Triclinic Sr2Ga2Al2Te5S3 from first principles

This crystal was built from BaGaAlTe4 (P4/nbm; itself a constructed crystal) by replacing Ba by Sr, then replacing 37.5% of the Te by S in an ordered pattern.

Structure relaxed by r2SCAN in our DFT code. Also run on that structure: the hybrid HSE06 (VASP). Relaxed separately: PBEsol (our DFT code).

Computing times, on virtual CPUs of a shared AMD EPYC server
Method | k-points | One run
r2SCAN (our DFT code) | 3×3×4 | 3 min on 1 CPU
PBEsol (our DFT code) | 3×3×4 | 70 s on 1 CPU
HSE06 (VASP) | 2×2×2 | not given
One run is the wall time to compute the 14-atom cell from scratch, at fixed geometry with those k-points, plus any analysis of its bands, orbitals and charges, which differs between methods.

Spin-orbit coupling is left out of the properties listed below, though the crystal holds Te. The formation energy's elemental references include the S8 molecule.

The crystal is triclinic (P1). Its primitive cell in extended XYZ format, in Å:
14
Lattice="7.9396 0.0819 -0.0099 0.0828 8.3493 -0.0383 -0.0081 -0.031 6.4008" pbc="T T T"
Al 4.205 0.078 3.189
Al 0.131 4.08 3.086
Ga 4.109 8.343 6.3
Ga 0.04 4.141 6.37
Te 6.56 5.703 1.591
Te 2.734 6.945 1.589
Te 1.575 5.51 4.755
Te 2.573 1.461 4.732
Te 6.518 2.816 4.715
S 5.475 7.342 4.753
S 1.197 2.843 1.502
S 5.249 1.261 1.52
Sr 7.82 0.172 0.019
Sr 3.902 3.89 0.372

At 0 K, r2SCAN finds no imaginary vibration at the zone centre. Its r2SCAN energy of mixing from SrGaAlTe4 and SrGaAlS4 in the P4/nbm structure is +40 meV/atom.

Band gap (eV): r2SCAN gives 1.99, HSE06 gives 2.45, PBEsol gives 1.47
Formation energy (eV/atom): r2SCAN gives −1.136, PBEsol gives −0.949
Volume per atom (Å³): r2SCAN gives 30.30, PBEsol gives 28.68
Mean static permittivity: r2SCAN gives 10.5, PBEsol gives 11.9
Bulk modulus (GPa): PBEsol gives 28

In r2SCAN the valence edge is mainly Te p; the conduction edge is mainly Te p and Ga s.